Relaxed surfaces of HfZrPd2Au4 (P2/c)

Miller indices refer to the conventional cell with roughly a = 7.5 Å, b = 5.0 Å, c = 7.5 Å, beta = 99.6°. A slab's termination, or an adsorbate's site, needn't be the most stable one. Unless it was free, the lattice is the bulk crystal's, which may come from another functional.

A (010) slab (24 Au, 6 Hf, 12 Pd and 6 Zr atoms), relaxed in r2SCAN:
48
Lattice="7.4738 0 0 1.2499 7.3703 0 0 0 28.5239" pbc="T T F"
Au 6.698 0.894 7.583
Au 1.43 2.754 7.565
Au 3.557 4.616 7.565
Au 5.763 6.476 7.583
Pd 4.054 1.83 8.402
Zr 6.23 3.685 8.447
Pd 8.407 5.541 8.402
Hf 1.868 0 8.489
Hf 5.605 0 9.968
Zr 2.493 3.685 9.958
Pd 0.313 1.833 10.056
Pd 4.673 5.537 10.056
Au 2.973 0.922 10.922
Au 5.136 2.749 10.915
Au 7.325 4.622 10.915
Au 2.014 6.449 10.922
Au 6.707 0.921 12.56
Au 1.398 2.749 12.555
Au 3.589 4.621 12.555
Au 5.753 6.449 12.56
Hf 1.868 0 13.517
Pd 4.052 1.827 13.49
Zr 6.23 3.685 13.513
Pd 8.409 5.543 13.49
Hf 5.605 0 15.007
Pd 0.315 1.827 15.034
Zr 2.493 3.685 15.011
Pd 4.672 5.543 15.034
Au 2.971 0.921 15.964
Au 5.135 2.749 15.969
Au 7.326 4.621 15.969
Au 2.016 6.449 15.964
Au 6.71 0.922 17.601
Au 1.399 2.749 17.609
Au 3.588 4.622 17.609
Au 5.751 6.449 17.601
Pd 4.05 1.833 18.468
Pd 8.41 5.537 18.468
Hf 1.868 0 18.556
Zr 6.23 3.685 18.566
Hf 5.605 0 20.035
Pd 0.317 1.83 20.122
Zr 2.493 3.685 20.077
Pd 4.67 5.541 20.122
Au 2.961 0.894 20.94
Au 2.026 6.476 20.94
Au 5.167 2.754 20.959
Au 7.293 4.616 20.959

A (21-2) slab (40 Au, 10 Hf, 20 Pd and 10 Zr atoms), relaxed in r2SCAN:
80
Lattice="9.6466 0 0 4.822 11.5852 0 0 0 25.765" pbc="T T F"
Au 6.034 0.752 7.549
Au 1.206 0.736 7.584
Pd 10.876 3.646 7.648
Pd 6.005 3.661 7.62
Au 6.015 6.51 7.575
Au 10.874 6.494 7.582
Hf 6.03 9.416 7.843
Zr 10.86 9.425 7.775
Au 3.623 7.933 8.145
Au 8.44 7.936 8.097
Au 8.45 2.148 8.171
Au 3.614 2.151 8.161
Pd 8.43 10.78 8.239
Zr 8.439 4.988 8.321
Pd 13.28 10.77 8.26
Hf 3.621 4.974 8.358
Zr 6.029 2.247 9.971
Hf 1.208 2.252 9.991
Au 6.028 5.117 10.061
Au 10.856 5.116 10.07
Pd 6.015 8.008 10.067
Pd 10.869 8.013 10.062
Au 6.02 10.885 10.139
Au 10.864 10.879 10.114
Zr 8.446 9.355 10.648
Au 3.614 0.744 10.743
Pd 3.605 3.583 10.738
Pd 8.455 3.568 10.748
Hf 13.262 9.358 10.668
Au 8.446 0.743 10.758
Au 3.612 6.497 10.806
Au 8.45 6.485 10.799
Pd 1.189 0.83 12.536
Pd 6.046 0.812 12.541
Au 6.04 3.656 12.491
Au 10.842 3.659 12.49
Au 6.024 9.484 12.543
Au 10.855 9.481 12.53
Zr 6.03 6.624 12.561
Hf 10.853 6.625 12.559
Zr 3.616 2.147 13.204
Hf 8.44 2.146 13.206
Pd 8.458 7.94 13.229
Pd 3.6 7.958 13.224
Au 8.444 10.872 13.222
Au 13.26 10.875 13.235
Au 3.607 5.115 13.274
Au 8.451 5.111 13.275
Au 1.197 2.286 14.966
Au 6.035 2.274 14.959
Pd 6.041 5.188 15.027
Pd 10.839 5.203 15.017
Au 6.032 8.027 15.022
Au 10.848 8.028 15.007
Zr 6.022 11.001 15.117
Hf 10.854 10.998 15.097
Au 8.449 9.471 15.626
Pd 3.631 0.763 15.699
Pd 8.424 0.758 15.703
Au 3.619 3.654 15.704
Au 8.438 3.655 15.695
Au 13.251 9.477 15.651
Zr 3.617 6.523 15.794
Hf 8.439 6.519 15.774
Hf 6.026 3.796 17.407
Zr 10.854 3.783 17.444
Pd 6.039 9.576 17.526
Pd 10.835 9.586 17.505
Au 6.024 0.838 17.621
Au 6.032 6.62 17.604
Au 10.843 6.623 17.594
Au 1.206 0.835 17.668
Hf 8.439 10.94 17.922
Zr 13.255 10.931 17.99
Pd 3.642 5.11 18.146
Pd 8.417 5.125 18.117
Au 3.632 2.261 18.19
Au 8.42 2.277 18.183
Au 3.612 8.019 18.216
Au 8.441 8.034 18.181

A (101) slab (24 Au, 6 Hf, 12 Pd and 6 Zr atoms), relaxed in r2SCAN:
48
Lattice="5.0401 0 0 0 11.4204 0 0 0 27.0859" pbc="T T F"
Au 0.791 8.572 7.441
Au 0.794 11.396 7.446
Au 0.794 2.884 7.462
Au 0.791 5.7 7.456
Zr 3.246 1.428 7.639
Pd 3.275 4.312 7.597
Pd 3.289 9.963 7.583
Hf 3.24 7.138 7.694
Zr 1.774 9.996 9.85
Hf 1.776 4.279 9.853
Au 4.247 0.016 9.959
Pd 1.779 1.438 9.956
Au 4.246 2.848 9.951
Au 4.249 5.713 9.961
Pd 1.773 7.126 9.958
Au 4.25 8.554 9.968
Hf 3.277 1.425 12.342
Au 0.808 2.87 12.321
Pd 3.273 4.268 12.311
Au 0.809 5.682 12.331
Pd 3.277 10.008 12.348
Au 0.81 11.402 12.339
Zr 3.282 7.14 12.359
Au 0.811 8.597 12.35
Au 4.23 0.019 14.747
Pd 1.763 1.413 14.738
Au 4.229 2.824 14.736
Zr 1.758 4.28 14.726
Hf 1.763 9.995 14.744
Au 4.231 5.739 14.755
Pd 1.767 7.153 14.775
Au 4.232 8.55 14.765
Au 0.79 2.867 17.118
Pd 3.267 4.294 17.128
Au 0.791 5.707 17.125
Au 0.794 8.573 17.135
Pd 3.261 9.982 17.129
Au 0.793 11.404 17.127
Zr 3.266 1.424 17.236
Hf 3.264 7.142 17.233
Hf 1.8 4.282 19.392
Zr 1.794 9.993 19.447
Pd 1.751 1.457 19.503
Pd 1.765 7.108 19.489
Au 4.247 0.025 19.64
Au 4.249 2.848 19.645
Au 4.249 5.72 19.63
Au 4.247 8.536 19.624

A (11-1) slab (24 Au, 6 Hf, 12 Pd and 6 Zr atoms), relaxed in r2SCAN:
48
Lattice="9.0145 0 0 3.8543 8.1505 0 0 0 25.6022" pbc="T T F"
Pd 7.999 3.663 7.638
Au 8.018 0.773 7.698
Au 5.435 4.887 7.698
Pd 5.422 7.694 7.661
Au 10.288 5.105 8.445
Au 3.851 0.994 8.459
Zr 1.153 2.162 8.749
Hf 7.58 6.223 8.782
Zr 6.179 2.485 9.32
Hf 3.595 6.56 9.358
Au 3.515 3.659 9.452
Au 9.942 7.719 9.479
Au 8.461 3.934 10.387
Au 5.876 8 10.398
Pd 8.312 0.973 10.585
Pd 5.743 5.074 10.581
Pd 4.338 1.302 11.269
Pd 10.767 5.409 11.259
Au 1.61 2.441 11.559
Au 8.047 6.529 11.568
Au 6.615 2.751 12.16
Au 4.026 6.842 12.167
Zr 3.897 3.895 12.352
Hf 10.329 7.969 12.357
Hf 2.54 0.182 13.245
Zr 8.972 4.255 13.251
Au 8.843 1.308 13.435
Au 6.253 5.399 13.442
Au 4.822 1.622 14.034
Au 11.259 5.709 14.043
Pd 2.102 2.741 14.343
Pd 8.531 6.848 14.333
Pd 7.126 3.076 15.021
Pd 4.556 7.178 15.018
Au 6.993 0.15 15.204
Au 4.408 4.216 15.215
Au 2.927 0.432 16.124
Hf 9.273 1.59 16.245
Au 9.354 4.491 16.15
Zr 6.69 5.666 16.283
Hf 5.289 1.928 16.821
Zr 11.716 5.989 16.853
Au 9.018 7.157 17.143
Au 2.581 3.045 17.157
Pd 7.447 0.456 17.942
Au 7.434 3.263 17.904
Au 4.851 7.377 17.905
Pd 4.87 4.488 17.964
